Relaxed surfaces of ThSi2P2Na2Os4 (I4/mmm)

Miller indices refer to the conventional cell with roughly a = 4.1 Å, c = 22.6 Å. A slab's termination, or an adsorbate's site, needn't be the most stable one. Unless it was free, the lattice is the bulk crystal's, which may come from another functional.

A (001) slab (2 Na, 4 Os, 2 P, 2 Si and 1 Th atoms), relaxed in r2SCAN:
11
Lattice="4.1769 0 0 0 4.1769 0 0 0 25.0376" pbc="T T F"
Na 0 0 7.815
P 2.088 2.088 8.99
Os 2.088 0 10.08
Os 0 2.088 10.08
Si 0 0 11.232
Th 2.088 2.088 12.519
Si 0 0 13.805
Os 2.088 0 14.958
Os 0 2.088 14.958
P 2.088 2.088 16.048
Na 0 0 17.223

A (100) slab (10 Na, 20 Os, 10 P, 10 Si and 5 Th atoms), relaxed in r2SCAN:
55
Lattice="4.1769 0 0 0 22.3822 0 0 0 23.9737" pbc="T T F"
Na 0 6.577 7.192
Na 0 15.805 7.192
P 0 3.124 7.594
P 0 19.258 7.594
Th 0 0 7.669
Si 0 9.914 7.74
Si 0 12.469 7.74
Os 2.088 2.243 7.898
Os 2.088 20.139 7.898
Os 2.088 8.803 8.01
Os 2.088 13.58 8.01
Na 2.088 4.675 9.636
Na 2.088 17.708 9.636
Th 2.088 11.191 9.747
Os 0 2.39 9.905
P 2.088 7.651 9.944
Os 0 8.72 9.906
Os 0 13.662 9.906
P 2.088 14.732 9.944
Os 0 19.992 9.905
Si 2.088 1.251 9.994
Si 2.088 21.131 9.994
Th 0 0 11.987
Os 2.088 2.532 11.987
P 0 3.531 11.987
Na 0 6.438 11.987
Os 2.088 8.751 11.987
Si 0 9.919 11.987
Si 0 12.463 11.987
Os 2.088 13.631 11.987
Na 0 15.944 11.987
P 0 18.851 11.987
Os 2.088 19.851 11.987
Si 2.088 1.251 13.979
P 2.088 7.651 14.03
P 2.088 14.732 14.03
Si 2.088 21.131 13.979
Os 0 2.39 14.069
Os 0 8.72 14.068
Os 0 13.662 14.068
Os 0 19.992 14.069
Th 2.088 11.191 14.226
Na 2.088 4.675 14.338
Na 2.088 17.708 14.338
Os 2.088 8.803 15.964
Os 2.088 13.58 15.964
Os 2.088 2.243 16.076
Os 2.088 20.139 16.076
Si 0 9.914 16.234
Si 0 12.469 16.234
Th 0 0 16.305
P 0 3.124 16.379
P 0 19.258 16.379
Na 0 6.577 16.782
Na 0 15.805 16.782

A (114) slab (8 Na, 16 Os, 8 P, 8 Si and 4 Th atoms), relaxed in r2SCAN:
44
Lattice="5.907 0 0 2.9535 12.6544 0 0 0 25.3845" pbc="T T F"
Na 2.953 2.832 6.644
P 5.907 2.97 7.902
Si 2.953 10.325 8.214
Na 5.907 5.832 8.764
Th 5.907 11.549 8.809
Os 1.491 1.523 8.853
Os 4.416 1.523 8.853
Os 4.449 8.707 9.032
Os 7.365 8.707 9.032
Si 2.953 12.484 9.444
P 2.953 7.01 9.583
P 2.953 1.77 10.569
Si 5.907 8.881 10.849
Na 5.907 2.866 10.993
Th 2.953 9.957 11.321
Os 1.466 0.102 11.363
Os 4.441 0.102 11.363
Os 4.426 7.095 11.418
Os 7.388 7.095 11.418
Na 2.953 4.443 11.49
Si 5.907 11.057 12.114
P 5.907 5.481 12.216
P 5.907 0.28 13.169
Si 2.953 7.359 13.27
Na 2.953 1.318 13.894
Os 1.466 5.659 14.022
Os 4.441 5.659 14.022
Os 4.435 11.32 13.967
Os 7.379 11.32 13.967
Th 5.907 8.458 14.064
Na 5.907 2.895 14.391
Si 2.953 9.535 14.535
P 2.953 3.991 14.815
P 5.907 11.405 15.802
Si 5.907 5.931 15.94
Os 4.411 9.708 16.352
Os 7.403 9.708 16.352
Os 1.491 4.238 16.532
Os 4.416 4.238 16.532
Th 2.953 6.866 16.576
Na 2.953 12.583 16.62
Si 5.907 8.09 17.17
P 5.907 2.791 17.483
Na 2.953 2.929 18.741

A (101) slab (6 Na, 12 Os, 6 P, 6 Si and 3 Th atoms), relaxed in r2SCAN with the first 11 atoms held:
33
Lattice="4.1769 0 0 -2.0884 11.3843 0 0 0 27.3963" pbc="T T F"
P 2.088 6.382 11.916
Os 0 7.451 12.116
Th 2.088 9.852 12.564
Os 2.088 0.868 13.011
P 0 1.937 13.211
Na 0 4.84 13.753
Os 2.088 7.068 14.169
Si 0 8.201 14.38
Si 0 10.736 14.853
Os 0 0.485 15.064
Na 2.088 2.713 15.48
P 2.088 7.639 7.673
Os 0 8.437 8.134
Na 0 5.439 8.309
Th 2.088 10.668 8.316
P 0 2.366 8.816
Os 2.088 1.454 8.957
Os 2.088 7.88 10.087
Si 0 9.009 10.36
Si 2.088 0.062 10.803
Os 0 1.209 10.969
Na 2.088 3.546 11.067
P 2.088 5.623 15.977
Os 0 6.665 16.21
Th 2.088 9.032 16.827
Os 2.088 0.128 17.112
P 0 1.199 17.269
Os 2.088 6.396 18.093
Na 0 4.069 18.298
Si 0 7.414 18.58
Si 0 9.926 18.995
Os 2.088 11.088 18.959
Na 2.088 0.488 21.054

A (301) slab (16 Na, 32 Os, 16 P, 16 Si and 8 Th atoms), relaxed in r2SCAN with the first 34 atoms held:
88
Lattice="4.1769 0 0 -2.0884 33.6382 0 0 0 26.5535" pbc="T T F"
Na 0 6.21 11.211
Os 2.088 8.473 11.352
Si 0 9.623 11.423
Si 0 12.197 11.583
Os 2.088 13.347 11.655
Na 0 15.61 11.796
P 0 18.557 11.979
Os 2.088 19.642 12.046
Th 0 22.08 12.198
Os 2.088 24.517 12.35
P 0 25.603 12.417
Na 0 28.549 12.6
Os 2.088 30.812 12.741
Si 0 31.962 12.813
Si 2.088 0.898 12.973
Os 0 2.048 13.044
Na 2.088 4.311 13.185
P 2.088 7.258 13.368
Os 0 8.343 13.436
Th 2.088 10.781 13.588
Os 0 13.218 13.739
P 2.088 14.303 13.807
Na 2.088 17.25 13.99
Os 0 19.513 14.131
Si 2.088 20.663 14.202
Si 2.088 23.237 14.362
Os 0 24.387 14.434
Na 2.088 26.65 14.575
P 2.088 29.597 14.758
Os 0 30.682 14.826
Th 2.088 33.12 14.977
Os 2.088 1.919 15.129
P 0 3.004 15.196
Na 0 5.951 15.38
P 0 19.309 7.615
Na 0 28.91 7.825
Th 0 22.393 7.88
Os 2.088 20.156 7.972
P 0 25.527 8.028
Os 2.088 24.626 8.264
Na 2.088 4.623 8.504
Si 0 32.233 8.558
Si 2.088 1.154 8.715
Na 2.088 17.236 8.727
Os 2.088 31.109 8.771
P 2.088 7.877 8.982
Os 0 2.241 9.064
Os 0 8.706 9.327
Th 2.088 11.039 9.309
P 2.088 14.195 9.356
Os 0 13.341 9.607
Os 0 19.83 9.981
Si 2.088 20.981 10.116
Na 2.088 26.9 10.18
Si 2.088 23.45 10.257
Os 0 24.609 10.283
P 2.088 29.844 10.63
Th 2.088 33.392 10.634
Os 0 30.913 10.656
Os 2.088 2.203 10.962
P 0 3.265 11.065
Os 2.088 8.249 15.514
Si 0 9.409 15.531
Si 0 11.886 15.683
Os 2.088 13.033 15.815
P 0 18.27 16.082
Na 0 15.276 16.173
Os 2.088 19.337 16.2
Th 0 21.762 16.531
Os 2.088 24.267 16.514
P 0 25.344 16.55
Os 2.088 30.662 16.731
Os 0 1.721 17.027
Si 0 31.755 17.039
Si 2.088 0.595 17.194
Na 0 28.369 17.198
Os 0 8.232 17.523
Na 2.088 4.016 17.834
P 2.088 7.344 17.762
Os 0 12.767 17.822
Th 2.088 10.488 17.887
Os 0 19.27 18.095
P 2.088 13.618 18.174
Os 0 24.045 18.402
Si 2.088 20.347 18.46
Si 2.088 22.9 18.561
Na 2.088 16.96 18.732
Na 2.088 24.911 20.519

A (305) slab (16 Na, 32 Os, 16 P, 16 Si and 8 Th atoms), relaxed in r2SCAN with the first 39 atoms held:
88
Lattice="4.1769 0 0 -2.0884 35.1597 0 0 0 28.0378" pbc="T T F"
P 0 16.761 11.798
Si 0 30.827 11.799
Na 0 3.709 12.113
Os 2.088 17.8 12.121
Os 0 11.157 12.242
Na 2.088 25.248 12.251
P 2.088 12.196 12.566
Si 0 33.29 12.565
Os 2.088 5.873 12.786
Th 0 20.132 12.847
Os 2.088 34.39 12.907
Si 0 6.974 13.129
P 2.088 28.068 13.128
Na 2.088 15.015 13.442
Os 0 29.106 13.451
Na 2.088 1.395 13.58
Os 2.088 22.464 13.572
Si 0 9.436 13.894
P 0 23.502 13.895
Os 0 17.18 14.116
Os 2.088 10.537 14.237
Th 2.088 31.438 14.176
P 2.088 4.214 14.457
Si 2.088 18.28 14.458
Os 0 5.253 14.78
Na 0 26.322 14.772
Na 0 12.701 14.91
Os 0 33.77 14.901
Si 2.088 20.743 15.224
P 2.088 34.809 15.224
Os 2.088 28.486 15.445
Th 2.088 7.585 15.506
Os 0 21.843 15.566
P 0 15.521 15.787
Si 0 29.587 15.787
Na 0 2.468 16.101
Os 2.088 16.56 16.11
Os 0 9.917 16.231
Na 2.088 24.008 16.239
P 0 18.599 7.741
Os 2.088 19.339 8.288
Th 0 21.523 8.72
Na 2.088 16.538 8.926
Os 2.088 7.176 8.981
P 2.088 29.849 9.005
Si 0 8.305 9.065
Os 0 30.561 9.538
P 0 24.497 9.637
Os 2.088 23.577 9.653
Na 0 27.568 9.736
Si 0 10.705 9.809
Th 2.088 32.778 10.07
Os 0 18.511 10.167
Os 2.088 11.686 10.383
P 2.088 5.531 10.492
Si 2.088 19.584 10.575
Na 0 13.908 10.738
Os 0 6.532 10.803
P 0 0.657 10.947
Os 0 34.913 10.951
Th 2.088 8.848 11.328
Si 2.088 21.939 11.289
Os 2.088 29.744 11.438
Os 0 23.057 11.594
P 2.088 10.975 16.52
Si 0 31.975 16.455
Os 2.088 4.739 16.64
Os 2.088 33.046 16.871
Th 0 18.839 16.994
Si 0 5.74 17.174
P 2.088 26.976 17.372
Os 0 27.89 17.378
Os 2.088 21.271 17.557
P 0 22.327 17.838
Si 0 8.119 17.875
Na 2.088 13.727 17.854
Os 2.088 9.275 18.01
Os 0 16.082 17.963
Na 0 35.013 18.014
Th 2.088 30.025 18.273
Si 2.088 17.041 18.548
Os 0 32.205 18.749
Na 0 25.283 18.835
Si 2.088 19.491 19.243
P 2.088 32.929 19.295
Os 0 20.646 19.35
Na 0 9.607 20.269
Na 2.088 21.029 21.593

A (301) slab (16 Na, 32 Os, 16 P, 16 Si and 8 Th atoms), relaxed in r2SCAN with the first 34 atoms held:
88
Lattice="4.1769 0 0 -2.0884 33.6382 0 0 0 26.5961" pbc="T T F"
P 2.088 7.517 11.216
Os 0 8.603 11.284
Th 2.088 11.04 11.436
Os 0 13.477 11.587
P 2.088 14.563 11.655
Na 2.088 17.51 11.838
Os 0 19.772 11.979
Si 2.088 20.922 12.05
Si 2.088 23.496 12.21
Os 0 24.647 12.282
Na 2.088 26.909 12.423
P 2.088 29.856 12.606
Os 0 30.942 12.674
Th 2.088 33.379 12.825
Os 2.088 2.178 12.977
P 0 3.264 13.044
Na 0 6.21 13.228
Os 2.088 8.473 13.368
Si 0 9.623 13.44
Si 0 12.197 13.6
Os 2.088 13.347 13.672
Na 0 15.61 13.812
P 0 18.557 13.996
Os 2.088 19.642 14.063
Th 0 22.08 14.215
Os 2.088 24.517 14.366
P 0 25.603 14.434
Na 0 28.549 14.617
Os 2.088 30.812 14.758
Si 0 31.962 14.83
Si 2.088 0.898 14.99
Os 0 2.048 15.061
Na 2.088 4.311 15.202
P 2.088 7.258 15.385
Na 2.088 27.147 7.59
Si 2.088 21.258 7.8
Os 0 20.136 7.99
Si 2.088 23.796 7.955
P 2.088 30.518 8.239
Os 0 24.882 8.312
Th 0 -0.001 8.507
Na 0 6.617 8.451
P 0 3.136 8.633
Os 0 31.374 8.593
Os 2.088 2.241 8.873
Na 0 15.789 9.06
Si 0 9.928 9.218
Os 2.088 8.8 9.387
Si 0 12.406 9.373
Os 2.088 13.497 9.685
P 0 18.867 9.841
Th 0 22.35 9.846
Os 2.088 19.923 9.896
Os 2.088 24.815 10.213
Na 0 28.863 10.203
P 0 25.874 10.323
Os 2.088 31.117 10.603
Si 0 32.266 10.728
Na 2.088 4.541 10.788
Si 2.088 1.099 10.884
Os 0 2.256 10.897
Os 0 8.321 15.46
Th 2.088 10.776 15.775
Os 0 13.255 15.754
P 2.088 14.326 15.779
Os 0 19.575 16.137
Na 2.088 17.287 16.243
Si 2.088 20.724 16.157
Si 2.088 23.195 16.312
Os 0 24.344 16.43
Na 2.088 26.621 16.765
Os 0 30.753 16.801
Os 2.088 1.794 17.091
P 2.088 29.898 17.058
Th 2.088 33.11 17.082
P 0 2.61 17.45
Os 2.088 8.304 17.37
Os 2.088 13.067 17.641
Si 0 9.39 17.702
Na 0 5.914 17.887
Si 0 11.942 17.853
Os 2.088 19.587 18.167
P 0 18.695 18.415
Os 2.088 24.11 18.434
Th 0 21.826 18.524
Na 0 15.255 18.585
P 0 24.969 18.778
Na 0 28.611 18.888

A (301) slab (16 Na, 32 Os, 16 P, 16 Si and 8 Th atoms), relaxed in r2SCAN:
88
Lattice="4.1769 0 0 -2.0884 33.6382 0 0 0 26.5767" pbc="T T F"
Si 0 12.818 7.377
Na 0 15.831 7.471
Os 2.088 13.39 7.984
P 0 19.292 8.151
Na 0 28.78 8.341
Th 0 22.403 8.447
Os 2.088 20.145 8.519
Na 2.088 4.353 8.614
P 0 25.51 8.607
Os 2.088 24.611 8.851
Si 0 32.13 8.996
Si 2.088 1.044 9.089
P 2.088 7.92 9.174
Os 2.088 31.012 9.228
Os 0 2.144 9.402
Th 2.088 10.949 9.43
Os 0 8.764 9.551
Os 0 13.564 9.871
P 2.088 14.579 9.959
Na 2.088 17.608 10.054
Os 0 19.86 10.509
Si 2.088 20.989 10.681
Na 2.088 26.881 10.745
Si 2.088 23.464 10.868
Os 0 24.604 10.87
Th 2.088 33.329 11.05
P 2.088 29.795 11.12
Os 0 30.86 11.121
Na 0 6.239 11.178
Os 2.088 2.159 11.297
P 0 3.231 11.374
Os 2.088 8.536 11.546
Si 0 9.677 11.678
Si 0 12.218 11.84
Os 2.088 13.37 11.944
Na 0 15.664 12.07
P 0 18.559 12.469
Os 2.088 19.581 12.585
Th 0 22.087 12.784
Os 2.088 24.568 12.964
P 0 25.572 13.028
Na 0 28.5 13.127
Os 2.088 30.81 13.203
Si 0 31.978 13.245
Si 2.088 0.882 13.332
Os 0 2.05 13.374
Na 2.088 4.361 13.45
P 2.088 7.288 13.548
Os 0 8.292 13.613
Th 2.088 10.773 13.793
Os 0 13.279 13.992
P 2.088 14.302 14.108
Na 2.088 17.196 14.507
Os 0 19.49 14.633
Si 2.088 20.642 14.737
Si 2.088 23.183 14.898
Os 0 24.324 15.031
P 2.088 29.629 15.203
Os 0 30.701 15.28
Na 2.088 26.621 15.398
Os 2.088 2 15.456
P 0 3.066 15.457
Th 2.088 33.169 15.527
Os 2.088 8.256 15.707
Si 0 9.396 15.709
Na 0 5.979 15.832
Si 0 11.871 15.896
Os 2.088 13 16.068
Na 0 15.252 16.522
P 0 18.281 16.618
Os 2.088 19.296 16.706
Os 2.088 24.096 17.026
Th 0 21.911 17.147
Os 2.088 30.716 17.175
Os 0 1.848 17.349
P 0 24.94 17.403
Si 0 31.816 17.487
Si 2.088 0.73 17.581
Os 0 8.25 17.726
P 2.088 7.35 17.97
Na 0 28.507 17.963
Th 2.088 10.457 18.13
Os 0 12.715 18.058
Na 2.088 4.08 18.236
P 2.088 13.568 18.425
Os 0 19.47 18.593
Na 2.088 17.029 19.106
Si 2.088 20.042 19.2

A (116) slab (10 Na, 20 Os, 10 P, 10 Si and 5 Th atoms), relaxed in r2SCAN:
55
Lattice="5.907 0 0 0 14.2741 0 0 0 26.4831" pbc="T T F"
Na 2.953 12.919 7.004
Na 2.953 3.557 7.873
Si 0 7.924 7.885
Os 1.485 6.187 8.417
Os 4.422 6.187 8.417
P 0 13.175 8.422
P 0 4.424 8.694
Th 2.953 9.026 8.684
Os 1.485 11.605 9.158
Os 4.422 11.605 9.158
Si 0 9.838 9.463
Na 0 1.414 9.959
Si 2.953 6.046 10.224
Os 1.465 4.194 10.536
Os 4.442 4.194 10.536
Th 0 7.026 10.884
P 2.953 11.573 10.892
P 2.953 2.447 10.968
Os 1.468 9.775 11.399
Os 4.439 9.775 11.399
Na 0 12.529 11.528
Si 2.953 7.98 11.847
Si 0 4.137 12.415
Na 2.953 13.939 12.429
Os 1.468 2.298 12.767
Os 4.439 2.298 12.767
Th 2.953 5.107 13.242
P 0 9.661 13.203
P 0 0.553 13.28
Os 1.468 7.917 13.716
Os 4.439 7.917 13.716
Si 0 6.078 14.068
Na 2.953 10.55 14.054
Si 2.953 2.234 14.636
Na 0 11.96 14.956
Os 1.468 0.439 15.084
Os 4.439 0.439 15.084
P 2.953 7.768 15.516
Th 0 3.188 15.599
P 2.953 12.916 15.591
Os 1.465 6.02 15.947
Os 4.442 6.02 15.947
Si 2.953 4.168 16.26
Na 0 8.801 16.524
Si 0 0.377 17.02
Os 1.485 12.883 17.325
Os 4.422 12.883 17.325
Th 2.953 1.188 17.799
P 0 5.791 17.789
Os 1.485 4.028 18.066
Os 4.422 4.028 18.066
P 0 11.313 18.061
Si 0 2.29 18.598
Na 2.953 6.657 18.61
Na 2.953 11.569 19.479

A (305) slab (16 Na, 32 Os, 16 P, 16 Si and 8 Th atoms), relaxed in r2SCAN with the first 40 atoms held:
88
Lattice="4.1769 0 0 -2.0884 35.1597 0 0 0 28.694" pbc="T T F"
Na 0 3.709 12.113
Os 2.088 17.8 12.121
Os 0 11.157 12.242
Na 2.088 25.248 12.251
P 2.088 12.196 12.566
Si 0 33.29 12.565
Os 2.088 5.873 12.786
Th 0 20.132 12.847
Os 2.088 34.39 12.907
Si 0 6.974 13.129
P 2.088 28.068 13.128
Na 2.088 15.015 13.442
Os 0 29.106 13.451
Na 2.088 1.395 13.58
Os 2.088 22.464 13.572
Si 0 9.436 13.894
P 0 23.502 13.895
Os 0 17.18 14.116
Os 2.088 10.537 14.237
Th 2.088 31.438 14.176
P 2.088 4.214 14.457
Si 2.088 18.28 14.458
Os 0 5.253 14.78
Na 0 26.322 14.772
Na 0 12.701 14.91
Os 0 33.77 14.901
Si 2.088 20.743 15.224
P 2.088 34.809 15.224
Os 2.088 28.486 15.445
Th 2.088 7.585 15.506
Os 0 21.843 15.566
P 0 15.521 15.787
Si 0 29.587 15.787
Na 0 2.468 16.101
Os 2.088 16.56 16.11
Os 0 9.917 16.231
Na 2.088 24.008 16.239
P 2.088 10.955 16.554
Si 0 32.049 16.553
Os 2.088 4.633 16.775
P 0 18.644 7.723
Os 2.088 19.376 8.281
Th 0 21.558 8.717
Na 2.088 16.612 9.027
P 2.088 29.877 9.073
Os 0 30.612 9.618
Os 2.088 23.6 9.66
P 0 24.526 9.655
Na 0 27.612 9.798
Th 2.088 32.815 10.059
Os 0 18.551 10.153
P 2.088 6.112 10.35
Si 2.088 19.605 10.575
Os 0 6.737 10.881
Na 0 13.721 10.888
P 0 0.682 10.964
Os 0 34.923 10.958
Si 2.088 21.952 11.289
Th 2.088 9.023 11.38
Os 2.088 29.798 11.491
Os 0 23.067 11.596
P 0 16.803 11.747
Si 0 30.889 11.899
Os 2.088 33.159 16.892
Th 0 18.83 16.989
P 2.088 26.832 17.06
Si 0 5.677 17.175
Os 0 27.833 17.413
Os 2.088 21.254 17.558
Na 2.088 0.133 17.835
P 0 22.296 17.837
Si 0 8.085 17.873
Na 2.088 13.724 17.869
Os 2.088 9.226 18.016
Os 0 16.074 17.963
Th 2.088 30.131 18.349
Si 2.088 17.029 18.554
Os 0 32.464 18.88
Na 0 25.006 19.245
P 2.088 33.469 19.188
Si 2.088 19.471 19.251
Os 2.088 27.315 19.253
Os 0 20.625 19.352
Si 0 28.273 19.858
Na 0 9.482 20.308
Si 0 30.679 20.613
Os 2.088 31.811 20.691
Na 2.088 21.087 21.568

A (102) slab (12 Na, 24 Os, 12 P, 12 Si and 6 Th atoms), relaxed in r2SCAN with the first 30 atoms held:
66
Lattice="4.1769 0 0 0 23.8903 0 0 0 29.4477" pbc="T T F"
Os 2.088 5.276 12.104
Os 2.088 17.221 12.104
P 2.088 11.601 12.235
Si 0 6.356 12.507
Na 2.088 0.76 12.647
Th 0 19.509 12.957
Na 2.088 14.367 13.268
Si 0 8.772 13.408
P 2.088 3.526 13.68
Os 2.088 9.851 13.811
Os 2.088 21.796 13.811
Os 0 4.546 14.06
Os 0 16.491 14.06
P 0 22.816 14.192
Si 2.088 17.57 14.463
Na 0 11.975 14.604
Th 2.088 6.833 14.914
Na 0 1.692 15.224
Si 2.088 19.986 15.365
P 0 14.741 15.636
Os 0 9.121 15.768
Os 0 21.066 15.768
Os 2.088 3.815 16.017
Os 2.088 15.76 16.017
P 2.088 10.14 16.148
Si 0 4.895 16.42
Na 2.088 23.19 16.561
Th 0 18.048 16.871
Na 2.088 12.906 17.181
Si 0 7.311 17.322
P 0 18.308 7.757
Os 2.088 19.004 8.357
Na 2.088 16.188 8.945
Th 0 21.16 8.916
P 2.088 5.619 9.656
P 0 0.184 10.012
Os 2.088 23.149 9.968
Os 0 18.08 10.179
Na 0 3.259 10.29
Os 0 6.284 10.25
Na 0 13.173 10.594
Si 2.088 19.109 10.659
Th 2.088 8.439 10.927
Si 2.088 21.414 11.502
P 0 16.245 11.666
Os 0 22.51 11.874
Os 0 10.619 11.993
P 2.088 2.074 17.536
Os 2.088 8.407 17.717
Os 2.088 20.366 17.714
Os 0 15.141 17.837
Os 0 3.053 17.945
P 0 21.389 18.067
Si 2.088 16.117 18.437
Na 0 10.46 18.799
Th 2.088 5.286 19.01
Si 2.088 18.474 19.257
Os 0 19.621 19.46
Na 0 0.12 19.639
Os 0 7.595 19.667
Os 2.088 2.432 19.752
P 2.088 8.583 20.032
Si 0 3.353 20.413
Si 0 5.716 21.297
Os 2.088 6.845 21.438
Na 2.088 19.819 21.742

A (102) slab (18 Na, 36 Os, 18 P, 18 Si and 9 Th atoms), relaxed in r2SCAN with the first 30 atoms held:
99
Lattice="4.1769 0 0 0 23.8903 0 0 0 35.3175" pbc="T T F"
Na 0 1.692 15.224
Si 2.088 19.986 15.365
P 0 14.741 15.636
Os 0 9.121 15.768
Os 0 21.066 15.768
Os 2.088 3.815 16.017
Os 2.088 15.76 16.017
P 2.088 10.14 16.148
Si 0 4.895 16.42
Na 2.088 23.19 16.561
Th 0 18.048 16.871
Na 2.088 12.906 17.181
Si 0 7.311 17.322
P 2.088 2.066 17.593
Os 2.088 8.391 17.725
Os 2.088 20.336 17.725
Os 0 3.085 17.973
Os 0 15.03 17.973
P 0 21.355 18.105
Si 2.088 16.11 18.376
Na 0 10.515 18.517
Th 2.088 5.373 18.827
Na 0 0.231 19.137
Si 2.088 18.526 19.278
P 0 13.281 19.55
Os 0 7.661 19.681
Os 0 19.606 19.681
Os 2.088 2.355 19.93
Os 2.088 14.3 19.93
P 2.088 8.68 20.061
P 0 18.329 7.773
Os 2.088 19.007 8.375
Th 0 21.176 8.91
Na 2.088 16.105 8.98
P 2.088 5.573 9.681
Na 0 12.419 9.798
P 0 0.19 9.98
Na 0 3.265 9.996
Os 2.088 23.152 9.964
Os 0 18.114 10.197
Os 0 6.241 10.298
Si 2.088 19.137 10.676
Th 2.088 8.394 10.855
Si 2.088 21.455 11.546
P 0 16.285 11.671
Os 0 10.443 11.906
P 2.088 11.358 11.933
Os 0 22.54 11.889
Os 2.088 5.339 12.117
Os 2.088 17.227 12.108
Na 2.088 0.935 12.376
Si 0 6.372 12.592
Na 2.088 14.29 12.879
Th 0 19.559 12.927
Si 0 8.702 13.454
P 2.088 3.574 13.654
Os 2.088 9.808 13.81
Os 2.088 21.863 13.879
Os 0 4.507 14.064
Os 0 16.475 14.051
P 0 22.844 14.202
Na 0 11.967 14.495
Si 2.088 17.566 14.453
Th 2.088 6.834 14.857
Si 0 3.447 20.348
Na 2.088 21.718 20.538
Th 0 16.565 20.843
Na 2.088 11.426 21.084
Si 0 5.835 21.245
P 2.088 0.625 21.476
Os 2.088 6.936 21.618
Os 2.088 18.863 21.648
Os 0 1.628 21.867
Os 0 13.56 21.855
P 0 19.878 22.035
Si 2.088 14.635 22.307
Na 0 9.055 22.529
Th 2.088 3.844 22.908
Si 2.088 17.012 23.198
Na 0 22.711 23.223
P 0 11.813 23.382
Os 0 6.226 23.587
Os 0 18.112 23.584
Os 2.088 0.998 23.701
Os 2.088 12.782 23.798
P 2.088 7.245 23.929
Si 0 1.942 24.319
Na 2.088 20.173 24.65
Th 0 14.999 24.907
Si 0 4.349 25.172
Os 2.088 5.485 25.352
Os 2.088 17.306 25.54
Na 2.088 9.828 25.573
Os 0 12.146 25.602
P 0 18.29 25.903
Si 2.088 13.06 26.272
Si 2.088 15.426 27.181
Os 0 16.553 27.312
Na 0 5.596 27.679
